Relaxed structures: amorphous As37Ge17Sb15Te31

A learned potential made each cell by melting and quenching, and DFT then relaxed it at 0 K.

A cell of the glass, with its volume free (As37Ge17Sb15Te31), relaxed in r2SCAN+rVV10:
100
Lattice="14.446 0 0 0 14.446 0 0 0 14.446" pbc="T T T"
As 14.321 5.363 0.253
Ge 4.54 8.074 0.271
As 13.055 8.29 0.341
As 11.283 9.975 0.431
As 10.842 13.546 0.821
Te 3.732 0.824 1.074
As 8.01 8.194 1.141
Ge 2.84 12.87 1.311
Sb 12.246 1.348 1.383
Te 7.867 1.875 1.384
Ge 0.371 12.976 1.513
Sb 8.431 5.479 1.606
Te 11.245 5.53 1.918
Sb 2.735 4.727 2.093
Ge 1.789 2.148 2.308
Ge 5.932 8.837 2.253
As 9.955 9.061 2.333
Te 6.725 13.289 2.427
Te 14.001 10.753 2.622
Ge 9.305 13.027 2.727
As 14.07 0.355 3.038
Te 5.323 4.754 3.188
Te 2.48 7.728 3.163
As 3.744 11.715 3.331
Sb 10.581 2.49 3.492
As 6.635 10.872 3.628
Ge 1.886 10.207 3.755
As 9.184 10.834 3.851
Ge 10.988 7.231 4.016
Te 13.842 7.319 4.332
Te 8.303 6.193 4.372
Sb 5.11 7.366 4.439
As 10.266 14.444 4.495
Sb 12.672 13.322 4.864
Te 2.364 2.194 4.988
Sb 13.037 3.158 4.975
As 3.598 13.195 5.361
Sb 5.089 2.776 5.563
As 1.18 12.959 5.897
Te 8.62 2.718 6.197
As 11.733 5.183 6.167
As 13.372 9.121 6.177
Sb 1.362 10.324 6.325
Sb 9.873 9.268 6.649
As 4.449 11.282 6.811
Te 12.654 1.049 6.866
Te 6.936 12.177 6.9
Ge 9.836 0.416 6.987
As 1.909 7.405 7.157
Te 5.043 4.978 7.27
Te 1.432 4.828 7.372
As 7.362 9.68 7.571
Te 11.018 11.65 7.59
As 8.783 6.15 7.745
As 10.192 4.12 7.8
Ge 13.454 5.673 7.887
Te 4.674 0.816 8.125
As 14.168 8.033 8.264
Ge 1.617 13.212 8.297
As 2.091 1.156 8.787
Te 3.904 7.984 8.817
Te 10.533 7.702 8.952
As 3.733 12.061 9.066
Te 13.999 12.412 9.642
As 7.804 2.981 9.653
Sb 6.972 5.583 9.714
Ge 9.576 11.761 9.78
As 7.889 9.972 9.991
Te 12.678 4.461 10.077
As 2.768 9.977 10.127
Sb 8.585 14.261 10.075
Ge 5.659 1.985 10.287
As 6.236 11.678 10.564
Te 11.161 0.821 10.774
Sb 0.991 4.169 10.764
As 1.408 6.77 11.237
Te 2.228 0.764 11.364
Te 4.378 3.995 11.368
As 13.545 7.55 11.496
Ge 4.707 10.186 11.723
Sb 1.389 12.512 11.845
Te 10.993 11.598 11.935
Ge 8.484 3.362 11.989
Te 8.864 5.895 11.982
As 5.688 0.576 12.403
As 5.962 8.253 12.623
As 7.756 13.607 12.566
Sb 9.979 9.081 12.682
As 10.532 2.275 12.852
As 14.032 9.553 12.872
Te 0.415 3.184 13.413
As 12.46 6.317 13.356
Te 6.25 2.932 13.548
Ge 1.748 6.572 13.637
Te 4.338 12.082 13.638
Te 13.86 13.544 13.606
As 7.582 9.815 13.688
Ge 9.24 0.531 14.028
Te 1.988 9.143 14.231
As 3.929 5.653 14.293

A cell of the glass, with its volume free (As37Ge17Sb15Te31), relaxed in r2SCAN+rVV10:
100
Lattice="14.3972 0 0 0 14.3972 0 0 0 14.3972" pbc="T T T"
As 5.532 14.28 0.023
As 1.902 4.945 0.118
Te 12.323 4.337 0.348
Te 8.441 3.016 0.534
Ge 3.95 1.495 0.929
Ge 11.391 8.414 1.022
Ge 0.781 10.444 1.095
Sb 7.633 8.682 1.196
As 11.275 10.882 1.279
As 4.685 3.73 1.725
Sb 4.552 11.837 1.801
Sb 8.159 13.909 1.773
Te 3.308 7.592 1.959
Te 13.806 7.786 2.001
Te 0.833 3.809 2.277
Sb 0.458 0.643 2.471
As 9.774 7.272 2.453
Ge 6.875 3.01 2.643
As 5.854 7.273 2.781
As 3.112 0.717 3.117
Te 10.73 14.041 3.088
Te 7.078 11.558 3.152
Te 0.288 12.085 3.357
As 12.346 10.787 3.526
As 3.108 3.194 3.597
As 7.05 0.865 3.816
Sb 3.467 9.944 3.856
Te 10.932 3.279 4.228
Te 7.758 4.826 4.359
As 5.848 9.007 4.526
As 10.205 8.304 4.647
Ge 9.408 1.187 4.697
Sb 9.94 10.988 4.931
As 5.268 5.382 5.038
Ge 12.736 8.718 5.022
Te 14.257 1.52 5.118
Te 13.521 5.493 5.703
Te 4.292 12.226 5.709
Te 2.356 7.363 6.124
Sb 2.213 0.33 6.311
As 11.015 5.007 6.308
Te 4.671 3.244 6.53
Ge 6.968 13.428 6.469
As 6.371 7.042 6.572
Sb 1.046 10.25 6.648
Te 11.778 10.534 7.013
Te 9.392 0.268 7.136
Te 7.427 10.81 7.147
As 7.124 3.211 7.432
As 0.599 12.887 7.465
Sb 12.534 14.021 7.808
Ge 4.332 7.481 7.88
Ge 3.254 11.225 7.866
Sb 0.481 6.253 8.063
As 10.975 3.344 8.168
As 7.538 5.508 8.292
Te 13.372 2.306 8.629
Te 10.971 7.359 8.729
Te 5.92 13.95 8.96
Te 0.135 9.135 9.139
Sb 9.293 11.506 9.135
Te 2.383 1.042 9.152
As 4.515 9.583 9.241
As 3.902 5.513 9.288
Ge 6.848 1.939 9.523
As 2.002 12.82 9.451
Ge 11.111 5.047 9.984
As 9.178 1.678 10.307
As 6.183 5.494 10.311
Sb 9.143 8.866 10.317
Te 12.327 12.606 10.27
Ge 2.46 8.939 10.505
As 13.393 5.22 10.894
As 2.476 6.519 11.02
Sb 7.355 12.474 11.157
Te 5.269 2.556 11.592
Sb 6.27 7.887 11.563
Te 9.366 3.995 11.652
As 12.217 1.448 11.827
Sb 14.271 14.099 11.775
As 11.005 9.742 11.983
Ge 4.006 0.063 12.181
As 8.772 0.145 12.181
As 13.481 7.318 12.256
As 1.567 3.396 12.605
Ge 13.465 3.4 12.587
As 4.236 6.526 12.763
As 1.61 9.662 12.767
As 11.139 7.509 13.081
Ge 7.004 1.465 13.317
Te 9.035 10.848 13.316
Te 2.217 12.11 13.435
As 2.157 1.245 13.645
Te 7.635 6.568 13.698
Ge 3.524 8.547 13.899
Te 5.419 10.33 13.936
As 13.128 11.05 14.101
Te 11.569 0.644 14.262
Ge 14.125 6.164 14.343
As 13.702 13.439 14.293

A cell of the glass, with its volume free (As37Ge17Sb15Te31), relaxed in r2SCAN+rVV10:
100
Lattice="14.5769 0 0 0 14.5769 0 0 0 14.5769" pbc="T T T"
Ge 5.121 5.487 0.184
Ge 11.51 3.622 0.332
As 13.941 3.857 0.284
As 7.859 2.769 0.58
Te 2.954 4.118 0.594
Sb 6.184 12.138 0.925
Te 0.951 13.101 0.859
Te 9.572 14.102 1.321
Te 7.677 9.789 1.368
Sb 1.882 1.153 1.584
Ge 6.173 1.299 1.65
As 11.785 6.989 1.601
As 3.515 9.403 1.758
As 13.896 5.664 1.947
Te 6.418 6.049 2.359
As 3.983 11.693 2.422
As 11.291 2.672 2.614
Ge 5.732 8.578 2.585
As 14.167 9.783 2.604
As 7.313 13.911 2.655
Sb 10.77 11.336 3.048
Ge 14.525 12.151 3.103
As 9.272 3.959 3.232
As 12.451 13.464 3.193
Sb 4.824 2.766 3.411
As 3.377 0.54 3.745
Sb 1.754 8.699 3.748
Te 14.393 1.832 3.794
As 12.871 4.251 3.786
Te 10.64 6.275 3.892
Sb 12.422 9.563 4.606
Te 2.389 5.298 4.678
As 8.993 2.096 4.822
Ge 4.544 11.181 4.765
Te 6.162 9.155 5.087
Sb 9.708 13.011 5.209
As 1.053 12.45 5.27
As 1.768 1.324 5.494
As 12.217 13.807 5.645
As 2.362 10.425 5.709
Te 5.496 13.479 5.736
Sb 6.522 2.367 5.795
Te 6.481 5.182 5.873
As 2.853 3.372 6.399
Sb 13.406 11.573 6.492
As 0.769 4.671 6.636
Sb 10.866 2.542 6.849
As 10.478 5.151 6.898
Te 14.245 8.173 7.033
Te 9.246 11.427 7.473
Te 3.899 7.524 7.602
Ge 8.227 5.226 7.768
Ge 1.476 6.628 7.97
Sb 6.865 12.865 8.146
As 2.965 12.136 8.398
Te 7.849 7.669 8.534
Te 5.281 10.574 8.464
Te 0.512 14.106 8.745
As 9.274 1.515 8.83
Sb 12.11 5.995 8.889
As 11.497 8.716 9.105
Te 13.048 2.864 9.376
As 1.744 10.23 9.367
Sb 1.909 2.146 9.536
Te 7.64 3.368 9.518
Te 4.531 0.964 9.979
As 14.039 11.006 10.035
Ge 3.969 8.139 10.198
As 11.613 13.668 10.27
Ge 11.189 1.512 10.477
Te 3.625 4.499 10.491
As 1.997 6.527 10.506
Ge 9.675 7.796 10.455
As 13.514 8.621 10.557
Ge 3.453 13.247 10.552
As 10.385 5.491 10.936
Sb 9.235 12.51 10.915
Ge 1.152 13.711 11.242
Sb 6.176 6.99 11.291
As 2.803 9.862 11.614
Te 7.515 14.562 11.959
Te 1.034 1.564 12.237
Te 8.081 8.939 12.165
Te 4.666 11.614 12.156
As 0.035 11.778 12.305
Ge 12.452 12.95 12.474
As 13.896 4.715 12.556
Ge 11.941 6.258 12.682
Ge 3.808 2.589 12.9
As 1.365 6.049 12.908
As 12.619 8.645 12.873
As 11.083 1.865 13.103
Te 6.559 3.897 13.185
Te 10.487 11.359 13.153
Te 4.519 7.669 13.537
Ge 8.916 0.989 13.866
Te 0.337 8.173 14.034
Te 12.86 0.218 14.291
Te 4.367 0.343 14.559
As 10.413 5.775 14.552

A cell of the glass, with its volume free (As37Ge17Sb15Te31), relaxed in r2SCAN+rVV10:
100
Lattice="14.4608 0 0 0 14.4608 0 0 0 14.4608" pbc="T T T"
As 7.473 3.599 0.12
Sb 12.513 6.505 0.063
Te 14.402 3.951 0.179
As 8.84 5.646 0.211
As 5.99 7.617 0.245
Te 8.28 13.992 0.25
Te 11.036 9.095 0.303
Te 4.045 1.96 0.466
As 11.14 2.232 0.771
Sb 0.468 11.674 0.752
Ge 5.199 4.293 0.854
Sb 1.719 6.071 1.102
As 12.805 13.314 1.17
As 10.72 4.599 1.387
Ge 6.171 0.801 1.463
Ge 9.403 1.183 2.155
As 14.365 9.501 2.245
As 4.557 7.873 2.27
Te 1.178 0.791 2.367
As 7.466 2.681 2.433
As 7.949 6.317 2.448
Ge 11.92 9.817 2.669
As 8.536 8.678 2.765
As 11.393 12.263 2.834
Te 3.791 11.938 2.976
Ge 5.217 5.493 3.134
Ge 5.493 13.778 3.307
As 9.499 4.824 3.628
Te 13.402 6.057 3.56
Te 2.602 4.596 3.842
Te 7.865 12.764 3.76
Sb 6.212 9.301 4.059
Ge 2.551 1.992 4.238
Te 12.069 2.357 4.266
As 9.807 0.214 4.439
Ge 14.037 0.642 4.437
As 10.312 8.869 4.45
As 0.829 10.025 4.51
Ge 11.038 6.485 4.596
Te 5.043 1.41 4.815
Te 12.963 12.724 4.96
As 2.109 7.956 5.113
Te 7.135 5.521 5.69
Sb 2.221 12.227 5.698
As 14.385 6.957 5.827
Te 8.65 1.966 5.941
As 13.375 9.231 5.862
As 5.828 7.738 6.178
As 1.194 1.284 6.25
Sb 7.053 11.644 6.472
Ge 12.382 3.316 6.723
Te 0.506 3.703 6.947
As 3.892 10.477 6.937
Te 11.166 5.659 7.12
Te 9.638 12.444 7.184
As 2.451 8.567 7.498
Ge 7.301 9.226 7.548
Ge 0.193 9.555 7.949
Te 0.237 12.174 7.922
Te 4.062 14.131 7.887
Sb 5.691 2.959 8.142
As 9.48 8.241 8.168
Sb 11.882 1.374 8.527
Te 7.231 5.264 8.583
Sb 10.956 10.437 8.696
Sb 7.683 0.904 8.839
Ge 3.911 11.777 9.063
Te 9.714 2.736 9.661
Te 3.043 5.684 9.817
Te 13.397 8.438 9.856
As 6.042 8.7 9.96
As 6.11 12.113 10.135
As 3.276 0.804 10.163
As 13.832 2.29 10.161
Sb 13.226 4.991 10.241
As 4.975 2.698 10.698
As 2.149 11.006 10.661
Sb 8.615 8.158 10.796
Ge 5.073 6.774 11.124
Sb 0.267 12.87 11.11
Te 9.59 10.794 11.187
Ge 5.045 13.967 11.348
As 6.761 1.207 11.477
Te 6.886 5.026 11.619
As 2.557 4.02 11.777
Ge 5.634 10.36 11.763
Te 11.313 14.242 11.987
Te 11.15 5.549 12.139
Ge 0.453 5.133 12.295
As 13.195 1.655 12.48
As 3.387 10.746 12.767
Sb 13.429 10.8 12.839
Te 0.905 0.315 13.155
Sb 9.328 1.794 13.161
Te 0.573 7.604 13.192
As 4.023 7.615 13.224
Te 4.104 13.098 13.628
As 3.546 5.288 13.751
As 11.421 12.301 13.83
Te 7.161 9.933 13.856

A cell of the glass, with its volume free (As37Ge17Sb15Te31), relaxed in r2SCAN+rVV10:
100
Lattice="14.5201 0 0 0 14.5201 0 0 0 14.5201" pbc="T T T"
Te 3.913 12.326 0.045
Te 4.23 5.567 0.149
Ge 1.876 6.653 0.124
Te 12.535 1.76 0.391
As 10.706 9.459 0.737
Sb 10.526 12.131 0.683
As 10.601 3.465 0.775
Ge 5.503 7.85 1.043
Te 7.338 10.827 1.337
Sb 0.281 10.841 1.432
Te 7.926 6.503 1.487
Te 13.085 8.604 1.528
As 8.328 0.381 1.712
As 1.549 1.313 1.676
Ge 4.981 1.088 2.087
Te 1.66 8.081 2.292
As 0.145 4.645 2.412
As 7.029 2.343 2.451
Ge 8.896 8.933 2.477
As 13.983 2.299 2.58
As 3.319 2.794 2.672
As 12.322 5.465 2.769
Sb 10.455 0.575 3.4
Te 4.463 13.339 3.404
Te 10.755 12.244 3.472
Sb 4.286 7.22 4.016
As 11.522 3.61 4.279
As 0.58 14.325 4.512
As 12.924 6.854 4.744
As 4.337 9.813 4.828
Ge 6.749 2.512 4.947
As 3.889 2.41 5.018
As 9.449 4.681 5.01
Te 0.148 10.061 4.975
Ge 2.991 0.135 5.133
Te 10.395 7.206 5.236
Te 8.539 0.439 5.56
Te 6.305 6.002 5.67
As 8.018 10.757 5.678
Te 0.598 3.409 5.9
Te 2.084 6.71 5.893
As 13.632 1.214 5.975
Ge 12.898 4.743 5.981
Ge 0.128 12.423 5.98
Ge 2.337 9.318 6.204
Te 12.062 12.771 6.514
Ge 5.991 9.807 6.655
As 7.232 12.626 7.221
As 3.516 13.672 7.334
As 9.357 4.222 7.479
Sb 9.827 9.897 7.517
Ge 3.89 5.262 7.649
Ge 6.363 7.663 7.677
Sb 10.213 1.658 7.859
Sb 5.722 1.804 7.937
Ge 11.64 4.876 8.114
As 14.041 7.421 8.105
As 1.364 12.751 8.07
As 3.119 1.387 8.388
As 5.452 11.344 8.518
Sb 14.293 0.946 8.601
As 13.965 9.827 8.592
Sb 2.104 10.232 8.746
Te 8.637 7.63 8.858
As 8.941 12.004 8.981
Te 12.33 13.507 9.198
Te 1.827 4.341 9.343
Te 4.331 7.398 9.271
As 11.989 6.945 9.436
Te 5.94 4.117 9.521
Te 12.374 2.91 9.703
Te 6.614 0.074 9.995
As 1.017 6.748 10.001
As 7.257 10.574 10.11
Sb 8.662 1.982 10.463
As 3.135 12.702 10.738
Ge 13.644 10.057 11.048
Sb 3.357 0.969 11.056
As 13.491 6.042 11.221
Ge 3.841 3.858 11.275
Te 11.133 10.974 11.309
Te 0.715 1.473 12.025
As 6.906 12.166 12.001
Sb 0.734 12.1 12.089
As 4.554 11.374 12.196
Te 10.113 0.372 12.307
As 13.566 8.117 12.62
As 1.541 8.17 12.704
Sb 9.933 8.87 12.746
Te 5.749 8.325 12.934
Te 10.884 5.073 13.249
Sb 8.176 5.828 13.2
Te 7.069 3.162 13.331
Ge 7.558 10.169 13.345
As 1.856 10.355 13.808
Te 5.238 0.276 14.117
Sb 2.034 2.925 14.071
Ge 9.097 1.771 14.299
As 0.17 4.829 14.464
Te 13.205 12.735 14.463

A cell of the glass, with its volume free (As37Ge17Sb15Te31), relaxed in r2SCAN+rVV10:
100
Lattice="14.4383 0 0 0 14.4383 0 0 0 14.4383" pbc="T T T"
As 7.088 10.069 0.058
Sb 4.867 2.701 0.169
As 12.861 13.075 0.157
As 3.007 8.933 0.354
As 7.223 5.126 0.64
Ge 10.912 4.91 0.808
As 6.268 13.19 0.765
As 13.985 9.375 0.891
Ge 3.362 6.168 0.971
As 14.123 6.875 0.983
As 8.856 1.581 1.282
Sb 14.131 0.711 1.37
Sb 4.136 0.182 1.455
Ge 5.161 9.364 1.469
As 9.161 6.338 1.79
Ge 10.107 9.678 1.774
As 6.922 3.011 1.877
Te 10.922 12.593 1.927
Te 3.103 3.695 2.322
As 12.753 4.184 2.34
As 1.593 9.735 2.258
Te 5.765 7.232 2.883
Te 11.95 1.76 2.983
Te 1.595 7.098 2.976
Te 12.422 8.885 2.964
Te 0.793 13.154 2.974
Te 4.794 11.275 3.116
Sb 7.805 11.058 3.727
As 9.412 5.154 3.956
Sb 12.648 11.935 4.196
As 11.91 5.421 4.313
Te 8.591 0.267 4.687
Te 0.736 2.489 4.726
Ge 7.167 8.569 4.658
As 6.673 3.822 4.872
Sb 4.144 4.689 4.863
As 4.361 0.499 5.078
As 8.822 6.973 5.633
Te 10.226 10.745 5.608
Ge 6.54 1.494 5.774
Ge 3.088 2.472 5.886
As 11.698 3.61 6.065
Te 0.634 9.72 6.065
Te 12.245 14.024 6.147
As 5.503 9.488 6.259
Te 6.764 11.795 6.27
Sb 12.922 7.697 6.74
Ge 9.746 13.186 6.668
Te 1.341 13.641 6.737
Ge 14.052 3.451 6.849
Ge 7.338 5.29 6.758
Te 0.738 5.916 6.856
As 3.97 13.435 7.003
As 10.977 5.393 7.641
As 2.601 9.03 7.699
As 13.255 10.84 7.936
Te 5.242 6.193 8.046
As 3.122 2.909 8.301
Te 6.878 1.451 8.37
As 8.917 4.204 8.374
As 5.997 8.722 8.562
Ge 4.342 0.799 8.673
Sb 8.66 8.386 8.753
Ge 0.742 12.155 8.775
Sb 0.609 2.121 9.002
Te 11.717 1.296 9.146
Ge 9.053 13.454 9.249
As 2.829 10.965 9.256
Sb 1.445 7.326 9.467
Sb 13.271 8.61 9.47
Te 6.954 11.679 9.638
As 12.235 5.042 9.71
Te 11.174 11.69 9.841
Sb 8.263 5.957 10.286
Ge 0.687 4.417 10.569
Ge 12.354 13.792 10.818
As 10.832 6.71 10.872
As 0.341 13.346 10.89
As 11.273 3.154 11
Te 4.309 14.162 11.048
Sb 8.611 9.924 11.235
As 2.006 9.812 11.267
Te 3.172 3.933 11.658
Sb 2.136 1.298 11.884
Te 4.837 7.948 12.082
Te 6.921 2.231 12.184
Te 14.382 11.126 12.251
Te 13.441 3.402 12.54
As 7.297 8.2 12.912
Ge 3.825 10.287 12.905
Te 9.352 13.065 12.864
As 11.517 0.094 13.054
As 8.418 4.22 13.061
As 5.918 11.774 13.173
Sb 12.02 6.46 13.346
Te 10.749 9.081 13.647
Te 1.311 5.813 13.664
Ge 7.69 0.361 13.948
As 10.141 2.882 14.105
Te 2.169 13.744 14.075
